Relaxed crystal structures

Li4OsH6 (R-3c), relaxed in r2SCAN+rVV10:
{"group": "R-3c", "cell": {"a": 8.132, "c": 9.984}, "sites": [["Li", "6a", 0, 0, 0.25], ["Li", "18e", 0.3903, 0, 0.25], ["Os", "6b", 0, 0, 0], ["H", "36f", 0.0434, 0.1899, 0.4005]]}

Li2PtH6 (Fm-3m), relaxed in r2SCAN+rVV10:
{"group": "Fm-3m", "cell": {"a": 6.646}, "sites": [["Pt", "4a", 0, 0, 0], ["Li", "8c", 0.25, 0.25, 0.25], ["H", "24e", 0.2454, 0, 0]]}

Na2PtH6 (Fm-3m), relaxed in r2SCAN+rVV10:
{"group": "Fm-3m", "cell": {"a": 7.208}, "sites": [["Pt", "4a", 0, 0, 0], ["Na", "8c", 0.25, 0.25, 0.25], ["H", "24e", 0.2271, 0, 0]]}

LiAlH4 (P21/c), relaxed in r2SCAN+rVV10:
{"group": "P2_1/c", "cell": {"a": 4.761, "b": 7.722, "c": 7.732, "beta": 112.3}, "sites": [["Al", "4e", 0.1343, 0.2007, 0.9292], ["Li", "4e", 0.5706, 0.4666, 0.8254], ["H", "4e", 0.1718, 0.0968, 0.758], ["H", "4e", 0.3513, 0.3724, 0.9754], ["H", "4e", 0.2375, 0.0811, 0.1139], ["H", "4e", 0.7856, 0.261, 0.8685]]}

LiSH (Ama2), relaxed in r2SCAN+rVV10:
{"group": "Ama2", "cell": {"a": 6.067, "b": 5.544, "c": 5.499}, "sites": [["Li", "4a", 0, 0, 0], ["S", "4b", 0.25, 0.2362, 0.2661], ["H", "4b", 0.25, 0.0664, 0.441]]}

LiSH (Cc), relaxed in r2SCAN+rVV10:
{"group": "Cc", "cell": {"a": 5.513, "b": 5.512, "c": 6.066, "beta": 93.32}, "sites": [["Li", "4a", 0, -0.0171, 0], ["S", "4a", 0.2656, 0.2366, 0.2506], ["H", "4a", 0.438, 0.0677, 0.2953]]}

LiSeH (Cc), relaxed in r2SCAN+rVV10:
{"group": "Cc", "cell": {"a": 5.822, "b": 5.81, "c": 6.33, "beta": 94.09}, "sites": [["Li", "4a", 0, -0.0211, 0], ["Se", "4a", 0.2625, 0.2393, 0.2507], ["H", "4a", 0.4407, 0.0657, 0.3046]]}

LiSeH (P41), relaxed in r2SCAN+rVV10:
{"group": "P4_1", "cell": {"a": 4.113, "c": 12.621}, "sites": [["Li", "4a", 0.0404, 0.0439, 0], ["Se", "4a", 0.0206, 0.5404, 0.1253], ["H", "4a", 0.3677, 0.5355, 0.153]]}

Li2PtH4 (I4/mmm), relaxed in r2SCAN:
{"group": "I4/mmm", "cell": {"a": 4.783, "c": 5.772}, "sites": [["Pt", "2a", 0, 0, 0], ["Li", "4d", 0, 0.5, 0.25], ["H", "8h", 0.2422, 0.2422, 0]]}

Li2PdH4 (I4/mmm), relaxed in r2SCAN+rVV10:
{"group": "I4/mmm", "cell": {"a": 4.799, "c": 5.596}, "sites": [["Pd", "2a", 0, 0, 0], ["Li", "4d", 0, 0.5, 0.25], ["H", "8h", 0.2409, 0.2409, 0]]}

Li2PtH4 (I4/mmm), relaxed in r2SCAN+rVV10:
{"group": "I4/mmm", "cell": {"a": 4.756, "c": 5.727}, "sites": [["Pt", "2a", 0, 0, 0], ["Li", "4d", 0, 0.5, 0.25], ["H", "8h", 0.2437, 0.2437, 0]]}

Li2PdH4 (Cmce), relaxed in r2SCAN:
{"group": "Cmce", "cell": {"a": 7.574, "b": 5.821, "c": 5.845}, "sites": [["Li", "8e", 0.25, 0.2436, 0.25], ["Pd", "4a", 0, 0, 0], ["H", "8d", 0.2172, 0, 0], ["H", "8f", 0, 0.2006, 0.7977]]}

Li2PdH4 (Cmce), relaxed in r2SCAN+rVV10:
{"group": "Cmce", "cell": {"a": 7.593, "b": 5.737, "c": 5.762}, "sites": [["Li", "8e", 0.25, 0.2436, 0.25], ["Pd", "4a", 0, 0, 0], ["H", "8d", 0.217, 0, 0], ["H", "8f", 0, 0.2034, 0.7928]]}

Li2NiH4 (Cmce), relaxed in r2SCAN:
{"group": "Cmce", "cell": {"a": 7.394, "b": 5.487, "c": 5.507}, "sites": [["Li", "8e", 0.25, 0.2467, 0.25], ["Ni", "4a", 0, 0, 0], ["H", "8d", 0.205, 0, 0], ["H", "8f", 0, 0.1975, 0.7993]]}

Li4PtH6 (C2/m), relaxed in r2SCAN:
{"group": "C2/m", "cell": {"a": 8.741, "b": 7.585, "c": 6.618, "beta": 109.26}, "sites": [["Pt", "2a", 0, 0, 0], ["Pt", "2b", 0, 0.5, 0], ["Li", "4i", 0.3223, 0, 0.2675], ["Li", "4i", 0.8112, 0, 0.2685], ["Li", "8j", 0.081, 0.2479, 0.327], ["H", "4i", 0.187, 0, -0.0006], ["H", "4g", 0, 0.2761, 0], ["H", "4i", 0.0667, 0, 0.2652], ["H", "4i", 0.5663, 0, 0.2645], ["H", "8j", 0.3432, 0.2496, 0.3718]]}

Li2PdH4 (I41/acd), relaxed in r2SCAN+rVV10:
{"group": "I4_1/acd", "origin": 2, "cell": {"a": 5.79, "c": 15.111}, "sites": [["Pd", "8b", 0, 0.25, 0.125], ["Li", "16e", 0.2432, 0, 0.25], ["H", "16d", 0, 0.25, 0.2339], ["H", "16f", 0.2031, 0.4531, 0.125]]}

Li2PdH4 (Cmce), relaxed in r2SCAN:
{"group": "Cmce", "cell": {"a": 7.232, "b": 6.285, "c": 11.864}, "sites": [["Pd", "8f", 0, 0.9694, 0.1274], ["Li", "8c", 0.25, 0.25, 0], ["Li", "8e", 0.25, 0.221, 0.25], ["H", "16g", 0.2267, 0.9722, 0.1291], ["H", "8f", 0, 0.2052, 0.1863], ["H", "8f", 0, 0.7294, 0.0724]]}

Li2PtH4 (I4/mmm), relaxed in r2SCAN+rVV10:
{"group": "I4/mmm", "cell": {"a": 4.727, "c": 11.797}, "sites": [["Li", "4c", 0, 0.5, 0], ["Li", "4d", 0, 0.5, 0.25], ["Pt", "4e", 0, 0, 0.1267], ["H", "16m", 0.2454, 0.2454, 0.128]]}

Li2PtH4 (P42/mnm), relaxed in r2SCAN+rVV10:
{"group": "P4_2/mnm", "cell": {"a": 4.283, "c": 7.055}, "sites": [["Pt", "2a", 0, 0, 0], ["Li", "4d", 0, 0.5, 0.25], ["H", "4f", 0.2707, 0.2707, 0], ["H", "4e", 0, 0, 0.2318]]}

Li2PtH4 (P4/mmm), relaxed in r2SCAN+rVV10:
{"group": "P4/mmm", "cell": {"a": 4.694, "c": 2.901}, "sites": [["Li", "2e", 0, 0.5, 0.5], ["Pt", "1a", 0, 0, 0], ["H", "4j", 0.2473, 0.2473, 0]]}
